Relaxed structures: amorphous Hf62Zr33La5 oxide

A learned potential made each cell by melting and quenching, and DFT then relaxed it at 0 K.

A cell of the glass, with its volume free (Hf21La2O67Zr11), relaxed in r2SCAN+rVV10:
101
Lattice="10.9026 0 0 0 10.9026 0 0 0 10.9026" pbc="T T T"
O 5.059 6.358 0.418
O 1.633 9.84 0.393
O 8.274 0.08 0.473
O 2.687 4.758 0.59
O 4.447 0.439 0.654
O 0.712 7.133 0.678
Hf 9.624 6.509 0.897
O 9.727 8.662 0.879
Hf 9.629 1.531 0.99
O 5.296 3.526 0.951
O 2.601 2.054 1.054
O 8.439 4.641 1.131
Hf 7.826 9.155 1.424
O 7.61 7.109 1.537
Zr 6.507 5.278 1.551
La 3.193 7.06 1.639
O 5.817 9.436 1.576
O 10.747 3.239 1.797
Hf 4.604 1.992 1.914
O 10.77 0.341 2.121
Hf 0.296 9.355 2.072
O 8.356 2.243 2.34
Hf 1.769 3.498 2.276
O 10.227 5.949 2.752
O 1.979 8.742 2.885
Hf 9.316 4.131 3.113
O 7.957 10.165 3.143
O 5.04 5.653 3.17
O 5.93 1.292 3.312
O 2.07 5.305 3.259
O 3.695 3.057 3.386
O 7.465 4.952 3.424
O 10.219 8.541 3.749
Zr 5.74 9.699 3.668
O 1.261 2.367 3.829
O 4.455 8.207 3.822
Hf 7.996 1.208 4.047
O 4.051 10.795 4.217
O 7.16 8.091 4.491
O 9.396 2.653 4.627
Hf 3.568 4.862 4.609
Hf 6.404 6.264 4.63
Zr 0.053 6.713 4.592
Hf 2.773 9.1 4.729
O 9.618 0.17 4.937
O 9.962 5.002 5.068
Zr 0.481 1.316 5.203
Hf 4.784 1.631 5.18
Hf 8.752 9.248 5.211
O 6.957 10.566 5.29
O 1.825 7.388 5.366
O 7.051 2.181 5.649
O 1.564 10.527 5.62
O 4.805 3.571 5.655
O 4.796 6.069 5.842
O 7.305 5.054 5.989
O 9.748 7.625 6.072
O 2.954 1.74 6.234
O 2.337 4.675 6.153
Zr 8.81 3.682 6.414
O 3.799 9.175 6.485
O 0.433 2.557 6.788
O 5.137 0.675 6.888
Hf 7.195 0.683 7.124
Zr 5.747 4.427 7.253
O 8.468 9.982 7.29
Hf 3.131 10.863 7.369
O 9.032 1.725 7.518
Zr 2.396 3.336 7.614
La 3.218 7.232 7.682
O 7.444 7.239 7.8
O 9.513 4.898 7.936
Hf 9.444 6.971 7.991
O 7.351 3.559 8.089
O 1.973 9.457 8.415
O 4.484 3.267 8.537
O 5.14 5.903 8.526
O 0.62 6.789 8.556
O 1.882 1.278 8.7
Hf 10.719 1.96 8.692
O 2.843 5.039 8.776
O 6.887 0.279 9.083
O 0.937 3.56 9.136
O 9.961 8.655 9.056
O 4.029 0.029 9.215
O 5.052 8.488 9.38
Hf 8.768 10.207 9.402
Hf 6.532 7.082 9.54
Zr 8.513 4.37 9.768
Hf 0.994 8.517 9.794
O 10.491 0.326 9.907
O 8.578 6.531 9.932
Zr 1.296 5.474 10.048
Zr 4.414 4.637 10.139
O 2.622 7.278 10.08
O 9.379 2.586 10.158
O 6.617 4.946 10.248
O 7.382 8.917 10.278
Hf 5.587 10.143 10.269
Zr 2.581 0.544 10.54
O 10.363 5.048 10.617

A cell of the glass, with its volume free (Hf21La2O67Zr11), relaxed in r2SCAN+rVV10:
101
Lattice="10.7351 0 0 0 10.7351 0 0 0 10.7351" pbc="T T T"
Hf 10.396 6.376 0.005
O 3.079 3.461 0.14
Zr 7.595 8.521 0.137
Hf 1.42 2.283 0.195
Hf 1.15 9.395 0.246
O 5.647 8.633 0.424
O 6.184 4.575 0.532
O 8.035 6.517 0.657
O 7.846 1.456 0.945
Hf 3.965 7.608 0.938
Hf 4.932 2.945 1.026
O 10.537 0.11 1.151
O 4.959 0.794 1.325
O 10.682 8.286 1.68
O 2.44 1.334 1.796
O 0.059 5.718 1.781
O 7.958 9.582 1.796
O 0.612 2.967 1.918
Hf 9.393 2.394 2.031
O 2.501 8.994 1.981
O 2.835 6.307 2.08
O 8.582 4.103 2.33
Hf 7.155 5.411 2.257
Hf 6.751 0.509 2.535
O 5.35 6.851 2.455
O 6.25 2.526 2.579
O 4.086 3.855 2.712
Zr 3.566 10.621 2.712
Zr 9.814 9.831 2.805
Hf 1.081 6.954 2.886
O 5.431 9.665 2.992
O 8.645 0.855 3.313
Hf 1.541 2.156 3.532
O 7.842 6.845 3.522
O 0.776 0.25 3.689
Hf 4.057 5.673 3.692
O 6.183 4.732 3.939
O 10.188 2.54 4.05
O 3.592 1.561 4.054
Zr 6.305 8.199 4.121
O 0.196 8.51 4.258
Hf 5.264 2.858 4.361
O 8.346 9.144 4.41
O 2.442 6.632 4.533
O 6.163 0.95 4.57
O 10.731 6.048 4.561
O 1.644 3.798 4.703
O 3.299 9.864 4.66
O 5.236 6.759 5.082
Zr 9.124 7.329 5.133
Hf 1.38 9.846 5.246
Zr 10.261 4.074 5.28
O 4.107 4.389 5.391
O 8.577 5.234 5.613
La 8.26 1.031 5.834
O 5.794 9.354 5.773
Hf 6.581 5.329 5.904
Zr 4.491 0.191 6.029
O 6.702 3.189 5.967
O 1.864 1.452 6.123
Hf 1.359 6.568 6.221
O 7.356 7.308 6.278
O 4.411 2.187 6.41
Hf 2.662 3.321 6.457
O 2.083 8.408 6.556
O 0.1 10.374 6.648
O 9.716 2.791 6.781
O 0.785 4.633 6.941
O 10.303 7.469 6.892
O 8.354 9.769 7.143
O 6.014 0.639 7.534
Hf 6.662 8.784 7.519
O 3.234 10.57 7.712
Hf 5.76 2.782 7.891
O 6.293 4.866 7.936
O 2.542 6.303 7.857
Zr 1.335 0.633 8.071
Hf 9.949 9.097 8.125
O 3.742 3.835 8.159
O 4.836 8.653 8.27
Zr 2.921 8.224 8.47
Zr 10.147 3.618 8.613
O 1.277 2.587 8.682
O 7.872 2.611 8.656
O 1.127 9.298 8.835
O 10.04 0.355 8.904
O 7.131 7.399 9.027
O 9.074 5.238 9.326
Zr 2.787 5.005 9.496
Hf 7.131 5.527 9.644
O 7.337 10.14 9.601
Hf 8.457 1.141 9.825
O 5.362 2.279 9.817
La 4.851 10.666 9.758
O 0.764 4.807 9.869
O 9.637 8.28 9.963
O 1.916 0.524 10.136
O 4.097 6.38 10.118
O 1.438 7.31 10.431
O 3.202 9.075 10.367
O 9.984 2.539 10.481

A cell of the glass, with its volume free (Hf21La2O67Zr11), relaxed in r2SCAN+rVV10:
101
Lattice="10.8209 0 0 0 10.8209 0 0 0 10.8209" pbc="T T T"
Zr 3.666 9.453 0.049
O 2.618 1.721 0.099
O 10.292 5.756 0.119
O 4.782 5.59 0.188
La 5.775 3.387 0.578
O 10.788 2.395 0.659
La 1.736 3.907 0.686
Hf 7.139 8.244 0.93
O 6.828 10.292 0.948
O 7.64 2.114 1.383
O 1.94 6.293 1.475
O 9.05 8.095 1.486
Hf 3.877 6.33 1.744
O 5.089 1.362 1.787
O 4.556 8.297 1.808
O 2.723 10.144 1.806
O 9.134 0.337 1.944
Hf 9.394 3.024 1.922
O 8.328 4.755 1.92
Zr 10.704 6.619 1.897
O 4.006 4.246 2.164
Hf 3.246 1.142 2.538
O 0.129 4.529 2.54
O 0.495 8.517 2.486
Zr 6.797 0.626 2.626
O 6.596 7.043 2.565
O 1.804 2.444 2.721
Hf 9.61 9.588 3.004
O 7.455 9.489 3.274
Hf 7.715 5.756 3.517
O 4.428 6.319 3.746
O 9.558 6.648 3.67
O 0.369 10.76 3.733
O 9.655 2.582 3.817
Hf 5.361 8.351 3.754
Hf 1.849 9.296 3.822
O 6.621 4.061 3.994
Hf 4.528 4.138 4.127
O 4.348 2.19 4.193
Hf 0.883 3.399 4.187
O 5.439 10.382 4.235
O 2.907 0.189 4.292
O 2.452 4.587 4.549
O 7.363 1.29 4.573
O 1.255 7.139 4.566
O 3.555 8.409 4.655
O 9.228 10.093 5.016
Zr 8.195 3.023 5.32
O 6.686 8.041 5.286
Hf 10.448 6.321 5.502
Zr 2.977 6.509 5.46
Hf 7.279 10.098 5.464
O 10.351 4.268 5.64
O 8.13 5.592 5.579
Hf 4.297 0.771 5.684
Hf 10.754 0.398 5.753
O 1.008 2.174 5.834
O 1.223 9.586 5.752
O 4.575 5.076 5.953
O 9.605 7.7 6.52
O 9.217 1.791 6.619
O 5.89 0.025 6.802
O 6.923 3.148 6.939
O 1.298 5.616 6.852
Hf 7.555 7.084 6.948
O 4.109 2.417 6.967
O 3.187 0.063 7.219
O 2.869 7.668 7.17
O 7.984 9.408 7.335
Hf 0.574 3.694 7.511
Hf 5.164 4.087 7.612
Zr 1.875 9.397 7.647
O 10.796 10.399 7.694
O 5.895 8.017 7.863
O 6.607 5.575 8.145
O 9.636 4.097 8.33
Zr 8.228 2.426 8.447
O 3.959 5.565 8.448
O 1.405 2.038 8.535
O 8.788 7.015 8.635
Hf 9.671 8.882 8.579
Hf 2.095 6.426 8.695
O 0.687 7.941 8.697
Zr 6.306 9.886 8.689
Zr 3.457 1.485 8.841
O 1.439 4.604 9.19
O 7.178 0.899 9.296
O 4.721 3.031 9.357
Hf 5.348 6.753 9.399
O 9.614 1.49 9.528
O 2.153 10.3 9.585
O 4.632 10.807 9.606
Zr 8.677 5.439 9.826
O 7.627 3.694 9.941
O 8.012 9.238 9.868
O 3.221 7.652 10.013
Zr 0.692 0.905 10.116
O 5.552 8.615 10.309
O 10.298 10.057 10.36
O 7.126 6.563 10.618
Hf 8.521 0.216 10.777
